Relaxed structures from a DFT study of a vacancy of S next to a vacancy of S in ZnS (F-43m)

They can include metastable forms and reference structures, such as a clean host or a free molecule. Learned potentials proposed many of the starting structures, and made any amorphous part.

A periodic cell (S126Zn128), relaxed in r2SCAN:
254
Lattice="-10.7804 10.7804 10.7804 10.7804 -10.7804 10.7804 10.7804 10.7804 -10.7804" pbc="T T T"
S 9.449 9.456 -9.426
Zn 8.088 10.809 -8.063
S 12.105 9.401 -6.768
S 6.76 9.413 -6.749
Zn 8.116 8.002 -5.461
Zn 13.469 8.08 -5.403
Zn 5.401 10.763 -5.395
Zn 10.792 10.764 -5.392
S 6.75 6.729 -4.053
S 12.117 6.729 -4.06
S 9.428 9.396 -4.08
S 4.044 9.433 -4.041
S 6.734 12.121 -4.041
Zn 2.707 5.395 -2.703
Zn 8.091 5.381 -2.696
Zn 13.47 5.391 -2.709
Zn 5.4 8.081 -2.704
Zn 10.787 8.088 -2.703
Zn 2.691 10.781 -2.687
Zn 8.09 10.756 -2.716
Zn 5.38 13.464 -2.683
S 1.355 4.049 -1.35
S 17.504 4.043 -1.367
S 9.431 12.117 -1.361
S 4.029 17.516 -1.352
S 9.437 1.343 -1.344
S 6.731 4.038 -1.346
S 12.127 4.043 -1.35
S 4.043 6.747 -1.347
S 9.431 6.746 -1.348
S 1.336 9.446 -1.333
S 6.722 9.445 -1.347
S 3.992 12.162 -1.327
S 6.735 14.819 -1.345
Zn 16.153 0.017 0.007
Zn 2.697 2.699 0.004
Zn 8.082 2.69 0
Zn 13.471 2.696 -0.001
Zn 0.009 5.398 0.002
Zn 5.39 5.395 0
Zn 10.78 5.395 -0.003
Zn 2.692 8.096 0.006
Zn 8.077 8.095 -0.004
Zn 5.36 10.799 -0.001
Zn 2.607 13.527 0.014
Zn 8.086 13.467 -0.002
Zn 5.383 16.175 -0.006
Zn 2.657 18.849 0.004
S 1.172 17.463 1.163
S 1.347 1.345 1.348
S 12.144 1.33 1.349
S 17.52 1.353 1.347
S 9.433 4.042 1.346
S 14.826 4.042 1.342
S 12.134 6.747 1.34
S 9.432 9.44 1.342
S 6.728 12.132 1.349
S 4.015 14.839 1.33
S 9.434 -1.346 1.354
S 6.729 1.343 1.35
S -1.34 4.045 1.351
S 4.048 4.044 1.354
S 1.362 6.734 1.363
S 6.726 6.754 1.35
S -1.347 9.435 1.353
S 4.003 9.472 1.363
S 1.217 12.246 1.373
Zn -0.41 13.7 2.469
Zn -2.391 15.699 2.47
Zn 2.565 16.165 2.592
Zn 10.782 -2.698 2.697
Zn 2.691 -0.007 2.704
Zn 8.08 0.001 2.704
Zn 13.499 -0.027 2.693
Zn 0.017 2.706 2.706
Zn 5.395 2.699 2.707
Zn 10.782 2.683 2.688
Zn 16.167 2.7 2.7
Zn -2.692 5.394 2.698
Zn 2.721 5.397 2.722
Zn 8.084 5.399 2.688
Zn 13.476 5.392 2.687
Zn 0 8.089 2.694
Zn 5.368 8.108 2.696
Zn 10.776 8.086 2.687
Zn -2.709 10.774 2.714
Zn 8.08 10.782 2.695
Zn 2.611 10.86 2.671
Zn 5.367 13.491 2.68
Zn -0.008 18.795 2.667
S 1.213 14.805 3.917
S -1.373 17.393 3.927
S 12.132 -1.351 4.046
S 6.724 -1.347 4.048
S 14.831 1.335 4.042
S -4.04 4.043 4.045
S 12.137 4.032 4.029
S -1.34 6.734 4.049
S 9.434 6.74 4.04
S 14.816 6.737 4.045
S 1.347 9.442 4.038
S 12.121 9.431 4.042
S -1.367 12.147 4.023
S 4.017 12.144 4.026
S -4.003 14.806 4.012
S 6.725 14.825 4.036
S 3.966 17.493 3.979
S 9.426 -4.03 4.053
S 4.049 1.345 4.053
S -1.335 1.357 4.055
S 9.431 1.354 4.052
S 1.377 4.04 4.067
S 6.749 4.052 4.052
S 4.084 6.733 4.084
S -4.052 9.419 4.054
S 6.736 9.432 4.053
S 9.434 12.109 4.062
Zn 2.609 13.505 5.303
Zn 10.783 -5.383 5.386
Zn 8.082 -2.673 5.411
Zn 13.488 -2.7 5.385
Zn 5.409 0.02 5.417
Zn 10.777 -0.003 5.398
Zn -2.697 2.699 5.403
Zn 2.743 2.708 5.43
Zn 8.1 2.721 5.412
Zn 13.471 2.681 5.39
Zn -5.39 5.392 5.391
Zn 0.012 5.39 5.397
Zn 10.795 5.381 5.371
Zn -2.691 8.082 5.397
Zn 2.7 8.093 5.385
Zn 8.079 8.077 5.399
Zn 13.468 8.09 5.392
Zn 10.778 10.749 5.42
Zn -5.396 10.774 5.398
Zn -0.01 10.805 5.363
Zn 5.371 10.792 5.374
Zn -2.713 13.453 5.397
Zn 8.078 13.479 5.383
Zn -5.348 16.15 5.364
Zn -0.008 16.166 5.358
Zn 5.344 16.179 5.352
Zn 5.461 5.401 5.458
S 9.428 -6.731 6.729
S 6.713 -4.046 6.716
S 12.13 -4.036 6.738
S 4.043 -1.346 6.73
S 1.363 1.345 6.737
S 12.12 1.346 6.747
S -1.341 4.043 6.744
S 14.826 4.03 6.732
S -4.043 6.734 6.744
S 1.365 6.737 6.745
S 12.121 6.73 6.736
S -6.748 9.426 6.746
S -1.34 9.439 6.732
S 4.06 9.425 6.744
S 1.344 12.136 6.721
S 6.733 12.123 6.734
S -6.725 14.823 6.727
S -1.35 14.817 6.733
S 3.997 14.816 6.69
S 9.42 -1.314 6.775
S 6.769 1.373 6.77
S 4.116 4.044 6.798
S 9.462 4.07 6.755
S 6.856 6.714 6.847
S 9.436 9.376 6.793
S -4.054 12.115 6.755
Zn 10.781 -8.068 8.08
Zn 8.073 -5.381 8.071
Zn 5.398 -2.683 8.084
Zn 10.778 -2.685 8.09
Zn 2.736 0.028 8.095
Zn 0.008 2.688 8.086
Zn 10.779 2.691 8.106
Zn -2.694 5.388 8.092
Zn 2.714 5.386 8.095
Zn 13.479 5.366 8.074
Zn -5.394 8.08 8.091
Zn 0.005 8.086 8.083
Zn 5.402 8.055 8.078
Zn -2.693 10.772 8.091
Zn 2.691 10.783 8.069
Zn 8.101 10.794 8.079
Zn -5.405 13.464 8.093
Zn -0.005 13.476 8.08
Zn 5.365 13.488 8.052
Zn 8.118 0.076 8.171
Zn 5.546 2.772 8.186
Zn 10.669 7.918 8.155
Zn 8.388 5.523 8.265
S 9.43 -9.417 9.43
S 4.042 -4.04 9.421
S 9.43 -4.046 9.43
S 1.363 -1.334 9.42
S 6.75 -1.337 9.438
S 4.102 1.39 9.435
S 1.356 4.039 9.435
S 12.044 4.123 9.432
S -1.344 6.738 9.436
S -4.045 9.428 9.439
S 1.362 9.428 9.433
S 6.743 9.432 9.432
S 12.063 9.38 9.411
S -6.764 12.107 9.434
S 4.041 12.13 9.423
S 4.073 6.724 9.451
S 9.416 1.465 9.553
S 6.979 4.109 9.561
Zn 10.636 5.994 9.962
Zn 8.079 -8.066 10.777
Zn 5.388 -5.385 10.772
Zn 2.707 -2.682 10.775
Zn 8.092 -2.691 10.787
Zn 0.007 0.002 10.773
Zn 5.435 0.036 10.793
Zn 10.771 0.034 10.785
Zn 2.718 2.702 10.785
Zn 0.002 5.383 10.783
Zn 5.454 5.383 10.773
Zn -2.695 8.083 10.787
Zn 2.709 8.077 10.783
Zn -5.403 10.77 10.783
Zn 0.005 10.773 10.78
Zn 7.877 8.266 11.016
Zn 8.351 2.942 11.213
S 6.737 -4.045 12.127
S 4.06 -1.33 12.121
S 1.355 1.351 12.123
S 6.783 1.381 12.142
S -1.347 4.035 12.135
S 4.078 4.045 12.123
S -4.048 6.738 12.131
S 1.353 6.734 12.129
S -6.764 9.416 12.121
S 4.09 9.391 12.138
S 6.875 6.605 12.17
Zn 5.386 -2.696 13.474
Zn 2.696 -0.002 13.473
Zn 0.001 2.682 13.485
Zn 5.403 2.673 13.493
Zn -2.696 5.393 13.479
Zn 2.71 5.377 13.463
Zn 5.456 8.009 13.478
Zn -5.412 8.075 13.479
S 4.035 1.339 14.831
S 1.351 4.042 14.821
S 4.06 6.721 14.818
Zn 2.694 2.692 16.175
S 1.337 1.344 17.524
Zn 2.661 -0.029 18.867
Zn 0.01 0.015 21.534

A periodic cell (S126Zn128), relaxed in r2SCAN:
254
Lattice="-10.7804 10.7804 10.7804 10.7804 -10.7804 10.7804 10.7804 10.7804 -10.7804" pbc="T T T"
Zn 10.785 8.091 -8.08
Zn 8.093 10.782 -8.079
S 9.436 6.737 -6.733
Zn 10.786 5.394 -5.374
Zn 8.084 8.083 -5.383
Zn 8.072 13.466 -5.367
Zn 5.4 16.151 -5.37
S 14.827 4.04 -4.03
S 6.732 6.729 -4.039
S 12.148 6.732 -4.02
S 9.437 9.426 -4.035
S 6.728 12.109 -4.03
S 4.033 14.814 -4.033
Zn 16.186 2.71 -2.669
Zn 8.083 5.371 -2.701
Zn 13.513 5.4 -2.657
Zn 5.384 8.075 -2.685
Zn 10.788 8.082 -2.685
Zn 8.089 10.774 -2.687
Zn 5.392 13.473 -2.693
Zn 2.7 16.183 -2.698
S 9.431 6.727 -1.352
S 4.04 1.354 -1.345
S 6.724 4.035 -1.347
S 12.134 4.038 -1.349
S 1.324 4.062 -1.321
S 4.017 6.739 -1.334
S 6.734 9.425 -1.342
S 4.036 12.124 -1.343
S 6.728 14.811 -1.328
Zn 0 0.009 0.001
Zn 16.176 0.01 0.002
Zn 2.684 2.703 0.008
Zn 8.081 2.671 -0.021
Zn 13.5 2.712 0.007
Zn -0.015 5.413 0.044
Zn 5.368 5.381 0.011
Zn 10.783 5.384 -0.001
Zn 2.673 8.062 0.04
Zn 8.086 8.076 0.002
Zn 5.391 10.776 0.005
Zn 2.715 13.505 -0.008
Zn 8.089 13.467 0.007
S 4.04 -1.338 1.349
S 12.135 1.354 1.339
S 9.425 4.032 1.334
S 6.729 6.733 1.347
S 12.131 6.736 1.347
S 4.033 9.433 1.348
S 9.432 9.435 1.346
S 1.353 17.524 1.345
S 9.431 -1.342 1.352
S 1.333 1.361 1.361
S 6.712 1.366 1.352
S 17.529 1.355 1.354
S 3.966 4.099 1.372
S 14.859 4.066 1.354
S 1.177 6.895 1.39
S 1.352 12.146 1.359
S 6.734 12.123 1.356
S 4.042 14.83 1.36
S -1.372 4.157 1.47
Zn -0.378 8.683 2.099
Zn -2.51 10.516 2.598
Zn 5.385 -2.689 2.697
Zn 2.686 0.011 2.701
Zn 8.07 0.01 2.688
Zn 13.485 0.009 2.689
Zn -0.013 2.729 2.7
Zn 5.341 2.726 2.69
Zn 10.781 2.697 2.686
Zn 16.213 2.728 2.707
Zn 8.081 5.383 2.691
Zn 13.49 5.397 2.698
Zn 2.563 5.476 2.701
Zn 5.385 8.085 2.696
Zn 10.783 8.088 2.693
Zn 2.673 10.741 2.719
Zn 8.086 10.779 2.705
Zn -0.027 13.49 2.71
Zn 5.384 13.466 2.706
Zn 2.69 16.18 2.706
Zn -2.435 5.625 3.139
S 1.178 9.391 3.887
S 17.519 -1.355 4.04
S 6.721 -1.33 4.047
S 12.133 -1.344 4.037
S 9.425 1.355 4.038
S 14.839 1.36 4.035
S 12.128 4.046 4.036
S 6.717 4.05 4.04
S 9.425 6.742 4.039
S 4.003 6.758 4.023
S -3.872 9.285 4.046
S 6.729 9.434 4.048
S -1.35 12.063 3.977
S 4.017 12.115 4.042
S -4.032 14.809 4.032
S 1.343 14.82 4.047
S 4.046 -4.04 4.055
S 1.359 -1.353 4.059
S -1.348 1.347 4.05
S 3.995 1.391 4.056
S -4.004 4.067 4.066
S 1.207 4.166 4.066
S 6.732 14.82 4.052
Zn -0.427 5.622 5.159
Zn -2.435 7.642 5.156
Zn 2.563 8.079 5.305
Zn -5.275 10.69 5.346
Zn -2.682 13.433 5.35
Zn 5.394 -5.386 5.407
Zn 2.715 -2.689 5.42
Zn 8.077 -2.692 5.377
Zn 13.471 -2.706 5.381
Zn -0.001 0.002 5.393
Zn 5.359 0.025 5.39
Zn 10.777 0.003 5.374
Zn 16.172 -0.003 5.383
Zn 8.068 2.696 5.383
Zn 13.481 2.698 5.379
Zn 2.604 2.78 5.364
Zn 5.356 5.408 5.373
Zn 10.782 5.4 5.381
Zn 8.081 8.09 5.398
Zn -0.015 10.737 5.368
Zn 5.368 10.77 5.4
Zn 2.686 13.469 5.406
Zn -5.387 16.154 5.387
S 1.207 6.715 6.615
S -1.372 9.311 6.624
S 12.124 -4.047 6.741
S 14.823 -1.36 6.731
S 9.43 -1.344 6.727
S 6.73 1.347 6.748
S 1.347 1.357 6.735
S 12.124 1.35 6.73
S -1.367 4.062 6.719
S 4.013 4.058 6.723
S 9.418 4.055 6.726
S -4.004 6.715 6.714
S 6.717 6.741 6.731
S 12.128 6.745 6.735
S -6.702 9.427 6.715
S 3.966 9.409 6.682
S 9.425 9.446 6.749
S -4.017 12.098 6.718
S 1.324 12.102 6.719
S 6.725 12.128 6.745
S -6.734 14.811 6.741
S -1.351 14.799 6.72
S 9.429 -6.72 6.762
S 6.749 -4.032 6.752
S 4.079 -1.353 6.78
Zn 2.604 5.417 8.001
Zn -2.665 10.695 8.012
Zn 10.779 -8.082 8.1
Zn 13.466 -5.405 8.092
Zn 8.098 -5.35 8.128
Zn 10.754 -2.71 8.071
Zn 2.701 0.008 8.086
Zn 8.066 -0.029 8.083
Zn 13.496 0.008 8.056
Zn -0.009 2.72 8.06
Zn 5.364 2.706 8.075
Zn 10.784 2.729 8.052
Zn -2.708 5.368 8.096
Zn 8.068 5.397 8.085
Zn -5.348 8.074 8.053
Zn -0.013 8.081 8.052
Zn 5.341 8.091 8.055
Zn 10.781 8.095 8.084
Zn -8.061 10.774 8.069
Zn 2.684 10.773 8.078
Zn 8.081 10.802 8.11
Zn -5.375 13.449 8.07
Zn -0.001 13.462 8.082
Zn 5.453 -2.686 8.155
S 1.362 -1.35 9.44
S 12.132 -1.358 9.415
S 4.064 1.334 9.447
S -1.342 1.354 9.427
S 9.412 1.37 9.411
S 1.347 4.046 9.424
S 6.73 4.033 9.434
S 12.124 4.051 9.431
S -6.722 6.746 9.421
S -1.348 6.731 9.433
S 3.995 6.724 9.39
S 9.425 6.743 9.426
S -9.426 9.442 9.427
S -4.032 9.427 9.426
S 1.333 9.42 9.42
S 6.712 9.429 9.414
S -1.359 12.091 9.399
S 4.04 12.126 9.427
S 9.421 -9.399 9.47
S 6.764 -6.718 9.463
S 4.104 -4.046 9.488
S 9.43 -3.977 9.498
S 6.849 -1.377 9.545
Zn 10.978 0.217 10.563
Zn 2.716 -2.695 10.795
Zn 0.005 0.003 10.778
Zn 5.424 -0.012 10.793
Zn 2.701 2.695 10.773
Zn 8.066 2.697 10.811
Zn -5.389 5.398 10.784
Zn -0.001 5.388 10.779
Zn 5.359 5.391 10.756
Zn 10.777 5.407 10.778
Zn -8.076 8.092 10.772
Zn -2.687 8.08 10.779
Zn 2.686 8.08 10.77
Zn 8.07 8.092 10.771
Zn -5.385 10.779 10.771
Zn 0 10.779 10.772
Zn 8.115 -8.012 10.867
Zn 5.506 -5.346 10.871
Zn 8.269 -2.598 11.044
S 4.079 -1.366 12.146
S 1.362 1.341 12.131
S -1.343 4.036 12.135
S 4.079 4.001 12.134
S 9.43 4.054 12.125
S -4.042 6.741 12.136
S 1.359 6.722 12.134
S 6.721 6.734 12.11
S 4.04 9.431 12.119
S 9.431 9.428 12.123
S 6.85 1.235 12.158
S 6.908 -4.046 12.276
Zn 5.441 -2.712 13.493
Zn 2.716 -0.014 13.476
Zn 5.453 2.626 13.467
Zn 0.008 2.685 13.479
Zn -2.697 5.383 13.478
Zn 2.715 5.361 13.47
Zn 8.077 5.404 13.473
Zn 0.005 8.081 13.47
Zn 5.385 8.084 13.47
S 4.059 -4.049 14.83
S 1.351 -1.347 14.825
S 4.104 1.292 14.826
S -1.35 1.352 14.835
S 1.368 4.02 14.83
S -1.345 6.734 14.824
S 4.046 6.726 14.821
Zn 2.709 -2.698 16.164
Zn 0.003 0.001 16.177
Zn -2.697 2.701 16.19
Zn 2.732 2.658 16.161
Zn 0.005 5.374 16.168
S 1.354 1.35 17.524

A periodic cell (S126Zn128), relaxed in HSE06:
254
Lattice="-10.8506 10.8506 10.8506 10.8506 -10.8506 10.8506 10.8506 10.8506 -10.8506" pbc="T T T"
S 9.527 9.512 -9.491
Zn 8.146 10.866 -8.128
S 6.806 9.471 -6.8
S 12.195 9.477 -6.795
Zn 8.168 8.056 -5.498
Zn 13.562 8.133 -5.433
Zn 5.44 10.831 -5.435
Zn 10.856 10.837 -5.425
S 6.794 6.776 -4.081
S 12.197 6.772 -4.086
S 4.071 9.499 -4.068
S 9.486 9.457 -4.105
S 6.778 12.2 -4.069
S 4.071 14.915 -4.07
Zn 5.42 2.713 -2.709
Zn 10.847 2.718 -2.718
Zn 2.724 5.431 -2.721
Zn 8.145 5.421 -2.716
Zn 13.56 5.425 -2.725
Zn 5.435 8.137 -2.723
Zn 10.853 8.135 -2.723
Zn 8.141 10.827 -2.733
Zn 2.711 10.86 -2.705
Zn 5.416 13.556 -2.702
S 4.063 1.353 -1.354
S 9.5 1.355 -1.353
S 1.363 4.075 -1.36
S 6.781 4.072 -1.354
S 12.211 4.068 -1.357
S 17.622 4.068 -1.371
S 4.07 6.793 -1.357
S 9.493 6.788 -1.356
S 6.767 9.507 -1.355
S 9.49 12.196 -1.367
S 6.781 14.917 -1.354
S 4.06 17.637 -1.358
S 1.347 9.513 -1.345
S 4.022 12.247 -1.336
Zn 5.426 0.001 0
Zn 10.856 -0.002 0.001
Zn 16.277 -0.002 0.004
Zn 2.717 2.718 0.001
Zn 8.14 2.714 -0.001
Zn 13.567 2.709 -0.002
Zn 0.004 5.431 -0.003
Zn 5.425 5.434 -0.002
Zn 10.855 5.431 -0.003
Zn 8.131 8.148 -0.005
Zn 2.709 8.153 0.002
Zn -0.007 10.888 0.006
Zn 5.397 10.875 -0.003
Zn 2.627 13.634 0.006
Zn 8.139 13.558 -0.001
S 1.268 17.616 1.247
S 4.053 14.934 1.344
S 4.071 -1.353 1.363
S 9.499 -1.358 1.359
S 12.226 1.341 1.359
S 1.363 1.363 1.363
S 6.784 1.358 1.359
S 17.638 1.355 1.353
S -1.352 4.071 1.357
S 4.073 4.074 1.36
S 9.499 4.071 1.357
S 14.924 4.067 1.353
S 1.36 6.784 1.36
S 6.771 6.798 1.359
S 12.214 6.787 1.353
S -1.357 9.502 1.36
S 4.033 9.535 1.367
S 9.492 9.5 1.354
S 6.776 12.21 1.359
S 1.242 12.322 1.374
Zn -0.359 13.761 2.517
Zn -2.437 15.835 2.491
Zn 2.628 16.272 2.644
Zn 5.416 -2.721 2.722
Zn 10.853 -2.713 2.72
Zn 2.713 -0.003 2.722
Zn 8.136 -0.006 2.713
Zn 13.59 -0.025 2.71
Zn 0.01 2.722 2.721
Zn 5.426 2.713 2.714
Zn 10.861 2.707 2.706
Zn 16.276 2.713 2.715
Zn -2.711 5.429 2.714
Zn 2.717 5.43 2.718
Zn 8.135 5.433 2.703
Zn 13.568 5.426 2.71
Zn -0.004 8.145 2.709
Zn 10.852 8.142 2.705
Zn 5.407 8.166 2.708
Zn -2.729 10.847 2.731
Zn 2.638 10.929 2.689
Zn 8.136 10.855 2.716
Zn 5.41 13.577 2.701
Zn 0.008 18.935 2.701
S -4.033 14.904 4.04
S 1.242 14.905 3.956
S -1.376 17.514 3.952
S 4.022 17.614 4.031
S 9.49 -4.056 4.082
S 6.778 -1.354 4.078
S 12.214 -1.356 4.075
S 14.928 1.346 4.07
S -1.348 1.361 4.076
S 4.077 1.358 4.081
S 9.503 1.351 4.066
S -4.067 4.068 4.07
S 1.376 4.069 4.087
S 6.787 4.074 4.072
S 12.213 4.064 4.065
S -1.351 6.781 4.072
S 4.077 6.789 4.079
S 9.495 6.785 4.063
S 14.913 6.782 4.075
S -4.076 9.482 4.08
S 1.352 9.51 4.061
S 6.781 9.495 4.08
S 12.201 9.49 4.074
S -1.377 12.225 4.053
S 4.048 12.223 4.055
S 9.499 12.182 4.096
S 6.776 14.919 4.068
Zn 2.638 13.589 5.349
Zn 10.854 -5.418 5.426
Zn 13.583 -2.717 5.417
Zn 5.439 0.011 5.447
Zn 10.856 0.002 5.441
Zn -2.715 2.714 5.433
Zn 8.146 2.705 5.412
Zn 13.564 2.705 5.43
Zn -5.425 5.427 5.427
Zn 0.005 5.427 5.43
Zn 5.426 5.423 5.429
Zn 10.88 5.45 5.412
Zn -2.709 8.136 5.432
Zn 8.159 8.148 5.426
Zn 13.552 8.138 5.439
Zn 2.706 8.152 5.419
Zn -5.428 10.846 5.432
Zn -0.011 10.876 5.402
Zn 5.41 10.865 5.413
Zn -2.729 13.547 5.431
Zn 8.136 13.562 5.424
Zn -5.387 16.26 5.399
Zn -0.007 16.272 5.39
Zn 5.397 16.281 5.404
Zn 8.141 -2.69 5.451
Zn 2.74 2.717 5.453
Zn 10.85 10.808 5.47
S 4.033 14.911 6.743
S 9.492 -6.777 6.778
S 6.767 -4.068 6.771
S 12.213 -4.059 6.78
S 4.071 -1.355 6.779
S 9.486 -1.318 6.821
S 1.364 1.353 6.784
S 6.806 1.377 6.807
S 12.195 1.372 6.802
S -1.352 4.069 6.785
S 4.117 4.065 6.827
S 9.527 4.068 6.766
S -4.067 6.779 6.787
S 1.368 6.783 6.786
S 6.807 6.784 6.809
S 12.19 6.794 6.797
S -6.785 9.491 6.787
S -1.349 9.501 6.777
S 4.077 9.493 6.785
S -4.076 12.199 6.796
S 1.352 12.217 6.768
S 6.781 12.198 6.783
S -6.769 14.924 6.77
S -1.357 14.918 6.776
S 9.511 9.42 6.858
Zn 8.051 5.277 8.033
Zn 10.852 -8.128 8.136
Zn 8.131 -5.419 8.13
Zn 5.435 -2.701 8.141
Zn 10.853 -2.7 8.143
Zn 2.732 0.011 8.145
Zn 0.002 2.707 8.14
Zn -2.712 5.423 8.143
Zn 2.718 5.42 8.144
Zn 13.557 5.415 8.125
Zn -5.428 8.135 8.143
Zn 0.002 8.141 8.137
Zn 5.41 8.128 8.15
Zn -2.709 10.846 8.142
Zn 2.706 10.859 8.126
Zn 8.159 10.852 8.13
Zn 5.407 13.57 8.112
Zn 8.168 0.075 8.222
Zn 5.506 2.732 8.218
Zn 10.859 2.727 8.194
Zn 10.726 7.968 8.311
S 9.495 -9.487 9.493
S 4.07 -4.066 9.485
S 9.493 -4.068 9.49
S 1.362 -1.353 9.486
S 6.794 -1.342 9.502
S 4.094 1.372 9.508
S 1.359 4.066 9.499
S 12.118 4.181 9.514
S -1.352 6.781 9.498
S 4.084 6.768 9.51
S -4.067 9.492 9.499
S 1.368 9.492 9.495
S 6.808 9.468 9.495
S 12.191 9.481 9.484
S 4.077 12.199 9.489
S 9.475 1.475 9.615
S 6.931 4.065 9.624
Zn 10.799 6.153 10.126
Zn 8.135 -8.127 10.845
Zn 5.425 -5.422 10.845
Zn 2.724 -2.703 10.847
Zn 0.003 0.001 10.845
Zn -5.432 5.433 10.845
Zn -10.821 10.866 10.828
Zn 8.145 -2.707 10.858
Zn 5.464 0.029 10.869
Zn 2.723 2.72 10.863
Zn -0.001 5.42 10.858
Zn 5.462 5.427 10.851
Zn -2.712 8.135 10.855
Zn 2.718 8.134 10.859
Zn -8.144 8.153 10.863
Zn 8.055 8.243 10.998
Zn 8.414 2.936 11.293
S 6.781 -4.069 12.206
S 4.081 -1.343 12.205
S 1.358 1.357 12.208
S 6.817 1.387 12.224
S -1.355 4.06 12.218
S 4.094 4.07 12.208
S 6.932 6.654 12.212
S -4.07 6.781 12.212
S 1.359 6.779 12.212
S 4.117 9.451 12.213
Zn 5.506 8.06 13.545
Zn 5.42 -2.715 13.566
Zn 2.711 -0.003 13.567
Zn -0.002 2.698 13.58
Zn 5.436 2.693 13.585
Zn -2.712 5.428 13.571
Zn 2.723 5.416 13.559
S 4.061 1.349 14.929
S 1.358 4.07 14.921
S 4.095 6.771 14.905
Zn 2.711 2.711 16.282
S 1.351 1.354 17.638
Zn 2.702 -0.012 18.991
